Relaxed structures: P63/mmc Re(0001) on Cmcm MgTi2O5(001)

8 cells of Re(0001) on 3 of MgTi2O5(001), with [5-1-40] along [310]; the film is strained by +1.8% and +1.7% in the plane and −1.1% along its normal. The learned potential PET-MAD placed the film on the substrate, for up to three pairs of terminations. DFT then relaxed up to 6 Å on each side of the interface, with the rest of the substrate held and the rest of the film rigid, and the same atoms of each slab alone.

The interface (Mg12O60Re48Ti24), relaxed in r2SCAN+rVV10:
144
Lattice="5.5974 4.8526 0 -5.5974 4.8526 0 0 0 44.8" pbc="T T F"
O -1.865 2.626 6.763
O 1.867 2.626 6.763
O 0.001 7.479 6.763
Mg 0 2.023 6.888
Mg -1.866 6.875 6.888
Mg 1.865 6.875 6.888
O -0.001 0.435 7.979
O -1.867 5.288 7.979
O 1.864 5.288 7.979
Ti -1.867 3.538 8.457
Ti 1.865 3.538 8.457
Ti -0.001 8.39 8.457
O -0.002 3.073 8.614
O -1.867 7.925 8.614
O 1.864 7.925 8.614
O -1.867 1.778 9.79
O 1.865 1.778 9.79
O -0.001 6.631 9.79
Ti 0.002 1.262 9.857
Ti -1.864 6.115 9.857
Ti 1.868 6.115 9.857
O -1.865 4.399 10.301
O 1.866 4.399 10.301
O 0 9.252 10.301
O 0 2.116 11.662
Mg -1.866 2.945 11.662
Mg 1.866 2.945 11.662
O -1.866 6.968 11.662
O 1.866 6.968 11.662
Mg 0 7.798 11.662
O -1.866 4.396 13.021
O 1.866 4.396 13.021
O 0 9.249 13.021
Ti 0 1.293 13.487
O -1.866 1.808 13.531
O 1.866 1.808 13.531
Ti -1.866 6.145 13.487
Ti 1.866 6.145 13.487
O 0 6.661 13.531
O 0 3.044 14.776
Ti -1.866 3.56 14.82
Ti 1.866 3.56 14.82
O -1.866 7.897 14.776
O 1.866 7.897 14.776
Ti 0 8.412 14.82
O 0 0.456 15.286
O -1.866 5.309 15.286
O 1.866 5.309 15.286
Mg 0 1.907 16.646
O -1.866 2.737 16.646
O 1.866 2.737 16.646
Mg -1.866 6.76 16.646
Mg 1.866 6.76 16.646
O 0 7.589 16.646
O 0 0.456 18.006
O -1.866 5.309 18.006
O 1.866 5.309 18.006
O 0 3.044 18.516
Ti -1.866 3.56 18.472
Ti 1.866 3.56 18.472
O -1.866 7.897 18.516
O 1.866 7.897 18.516
Ti 0 8.412 18.472
Ti 0 1.293 19.805
O -1.866 1.808 19.761
O 1.866 1.808 19.761
Ti -1.866 6.145 19.805
Ti 1.866 6.145 19.805
O 0 6.661 19.761
O -1.866 4.396 20.271
O 1.866 4.396 20.271
O 0 9.249 20.271
Mg -1.866 2.909 21.612
Mg 1.888 2.959 21.644
O -1.866 6.952 21.6
Mg -0.022 7.811 21.644
O 0.017 2.108 21.654
O 1.849 6.961 21.654
O -1.867 4.366 22.95
O 2.032 4.412 23.012
O -0.165 9.264 23.012
Ti -1.866 6.087 23.414
Ti 0.008 1.272 23.48
O 1.914 1.899 23.508
Ti 1.859 6.124 23.48
O -0.049 6.752 23.507
O -1.866 1.778 23.558
Ti -1.867 3.535 24.78
Ti 1.78 3.508 24.819
Ti 0.084 8.361 24.816
O -0.065 2.92 24.917
O 1.931 7.773 24.918
O 0.486 0.44 25.172
O 1.379 5.292 25.172
O -1.865 5.383 25.163
O 3.733 3.243 25.258
Re -0.386 2.847 27.142
Re 2.253 7.699 27.142
Re -4.706 5.308 27.169
Re -1.865 5.273 27.188
Re 0.975 5.309 27.169
Re 2.445 2.848 27.282
Re -0.578 7.7 27.283
Re 3.732 5.337 27.355
Re -1.865 3.645 29.235
Re -0.439 1.245 29.329
Re 0.931 3.652 29.282
Re -3.271 6.048 29.325
Re -0.46 6.048 29.326
Re 2.306 6.098 29.329
Re 0.936 8.505 29.283
Re 3.732 3.678 29.388
Re -3.258 2.892 31.603
Re -0.471 2.892 31.603
Re 2.322 2.88 31.609
Re -4.671 5.307 31.605
Re -1.865 5.303 31.601
Re 0.942 5.307 31.605
Re 3.733 5.316 31.61
Re -0.454 7.732 31.609
Re -0.465 1.258 33.75
Re -1.865 3.684 33.75
Re 0.934 3.684 33.75
Re 3.733 3.684 33.75
Re -3.264 6.11 33.75
Re -0.465 6.11 33.75
Re 2.333 6.11 33.75
Re 0.934 8.536 33.75
Re -3.265 2.877 35.997
Re -0.467 2.877 35.997
Re 2.332 2.877 35.997
Re -4.665 5.304 35.997
Re -1.866 5.304 35.997
Re 0.933 5.304 35.997
Re 3.731 5.304 35.997
Re -0.467 7.73 35.997
Re -0.469 1.259 38.07
Re -1.868 3.685 38.07
Re 0.93 3.685 38.07
Re 3.729 3.685 38.07
Re -3.268 6.111 38.07
Re -0.469 6.111 38.07
Re 2.33 6.111 38.07
Re 0.93 8.537 38.07

The strained slab of P63/mmc Re(0001) alone (Re48), relaxed in r2SCAN+rVV10:
48
Lattice="5.5974 4.8526 0 -5.5974 4.8526 0 0 0 24" pbc="T T F"
Re -3.259 2.874 6.57
Re -0.46 2.874 6.57
Re 2.338 2.874 6.57
Re -4.658 5.3 6.57
Re -1.86 5.3 6.57
Re 0.939 5.3 6.57
Re 3.738 5.3 6.57
Re -0.46 7.726 6.57
Re -0.459 1.253 8.643
Re -1.859 3.679 8.643
Re 0.94 3.679 8.643
Re 3.739 3.679 8.643
Re -3.258 6.105 8.643
Re -0.459 6.105 8.643
Re 2.34 6.105 8.643
Re 0.94 8.531 8.643
Re -3.257 2.888 10.939
Re -0.458 2.888 10.939
Re 2.341 2.888 10.939
Re -4.656 5.314 10.939
Re -1.857 5.314 10.939
Re 0.941 5.314 10.939
Re 3.74 5.314 10.939
Re -0.458 7.741 10.939
Re -0.459 1.273 13.085
Re -1.858 3.699 13.085
Re 0.941 3.699 13.085
Re 3.739 3.699 13.085
Re -3.257 6.125 13.085
Re -0.459 6.125 13.085
Re 2.34 6.125 13.085
Re 0.941 8.552 13.085
Re -3.259 2.892 15.332
Re -0.46 2.892 15.332
Re 2.339 2.893 15.332
Re -4.658 5.319 15.332
Re -1.859 5.319 15.332
Re 0.939 5.319 15.332
Re 3.738 5.319 15.332
Re -0.46 7.745 15.332
Re -0.462 1.274 17.405
Re -1.862 3.7 17.405
Re 0.937 3.7 17.405
Re 3.736 3.7 17.405
Re -3.261 6.126 17.405
Re -0.462 6.126 17.405
Re 2.336 6.126 17.405
Re 0.937 8.553 17.405

The interface (Mg12O60Re48Ti24), relaxed in r2SCAN+rVV10:
144
Lattice="5.5974 4.8526 0 -5.5974 4.8526 0 0 0 44.8" pbc="T T F"
O -1.867 4.427 6.579
O 1.865 4.427 6.579
O -0.001 9.279 6.579
O -1.866 1.772 7.058
O 1.866 1.772 7.058
O 0 6.624 7.058
Ti -0.002 1.22 7.228
Ti -1.868 6.073 7.228
Ti 1.864 6.073 7.228
Ti -1.867 3.481 8.241
Ti 1.864 3.481 8.241
Ti -0.001 8.333 8.241
O 0 3.031 8.319
O -1.866 7.883 8.319
O 1.866 7.883 8.319
O -0.001 0.427 8.867
O -1.867 5.279 8.867
O 1.865 5.279 8.867
Mg 0 1.929 10.225
O -1.866 2.743 10.173
O 1.866 2.743 10.173
Mg -1.866 6.781 10.225
Mg 1.865 6.782 10.225
O 0 7.596 10.173
O 0 0.456 11.549
O -1.866 5.309 11.549
O 1.866 5.309 11.549
Ti -1.866 3.56 12.015
Ti 1.866 3.56 12.015
Ti 0 8.412 12.015
O 0 3.044 12.059
O -1.866 7.897 12.059
O 1.866 7.897 12.059
Ti 0 1.293 13.348
O -1.866 1.808 13.304
O 1.866 1.808 13.304
Ti -1.866 6.145 13.348
Ti 1.866 6.145 13.348
O 0 6.661 13.304
O -1.866 4.396 13.814
O 1.866 4.396 13.814
O 0 9.249 13.814
O 0 2.116 15.174
Mg -1.866 2.945 15.174
Mg 1.866 2.945 15.174
O -1.866 6.968 15.174
O 1.866 6.968 15.174
Mg 0 7.798 15.174
O -1.866 4.396 16.533
O 1.866 4.396 16.533
O 0 9.249 16.533
Ti 0 1.293 16.999
O -1.866 1.808 17.043
O 1.866 1.808 17.043
Ti -1.866 6.145 16.999
Ti 1.866 6.145 16.999
O 0 6.661 17.043
O 0 3.044 18.288
Ti -1.866 3.56 18.332
Ti 1.866 3.56 18.332
O -1.866 7.897 18.288
O 1.866 7.897 18.288
Ti 0 8.412 18.332
O 0 0.456 18.798
O -1.866 5.309 18.798
O 1.866 5.309 18.798
Mg 0 1.912 20.161
O -1.869 2.749 20.159
O 1.869 2.749 20.159
Mg -1.867 6.755 20.171
Mg 1.867 6.755 20.171
O 0 7.59 20.16
O 0 0.442 21.504
O -1.875 5.309 21.535
O 1.875 5.309 21.535
O 0 3.065 22.02
Ti -1.868 3.577 21.969
Ti 1.868 3.577 21.969
O -1.863 7.913 22.043
O 1.863 7.912 22.043
Ti 0 8.417 21.972
O -1.862 1.807 23.22
O 1.862 1.807 23.22
Ti 0 1.297 23.299
O 0 6.67 23.287
Ti -1.868 6.161 23.37
Ti 1.868 6.161 23.37
O -1.842 4.411 23.824
O 1.842 4.411 23.824
O 0 9.261 23.8
Mg -1.824 2.882 24.993
Mg 1.823 2.882 24.993
Mg 0 7.782 25.032
O 0 2.054 25.084
O -1.926 6.958 25.141
O 1.926 6.958 25.141
Re -0.003 2.013 27.222
Re -2.653 6.82 27.372
Re 2.646 6.82 27.369
Re -4.203 4.449 27.478
Re -1.403 4.402 27.546
Re 1.396 4.402 27.546
Re 4.196 4.449 27.478
Re -0.004 6.776 27.611
Re -1.392 1.213 29.465
Re 1.385 1.213 29.466
Re -2.809 3.591 29.527
Re -0.003 3.572 29.54
Re 2.802 3.592 29.527
Re -1.441 6.052 29.614
Re 1.434 6.053 29.613
Re -0.004 8.483 29.564
Re -0.004 1.957 31.82
Re -4.195 4.392 31.826
Re -1.4 4.389 31.828
Re 1.393 4.39 31.828
Re 4.187 4.393 31.826
Re -2.821 6.817 31.836
Re -0.004 6.829 31.836
Re 2.814 6.817 31.836
Re -2.803 3.588 33.975
Re -0.004 3.588 33.975
Re 2.795 3.588 33.975
Re -4.202 6.014 33.975
Re -1.403 6.014 33.975
Re 1.396 6.014 33.975
Re 4.194 6.014 33.975
Re -0.004 8.44 33.975
Re -0.005 1.968 36.222
Re -4.203 4.394 36.222
Re -1.405 4.394 36.222
Re 1.394 4.394 36.222
Re 4.193 4.394 36.222
Re -2.804 6.821 36.222
Re -0.005 6.821 36.222
Re 2.793 6.821 36.222
Re -2.806 3.587 38.295
Re -0.008 3.587 38.295
Re 2.791 3.587 38.295
Re -4.206 6.013 38.295
Re -1.407 6.013 38.295
Re 1.392 6.013 38.295
Re 4.19 6.013 38.295
Re -0.008 8.439 38.295
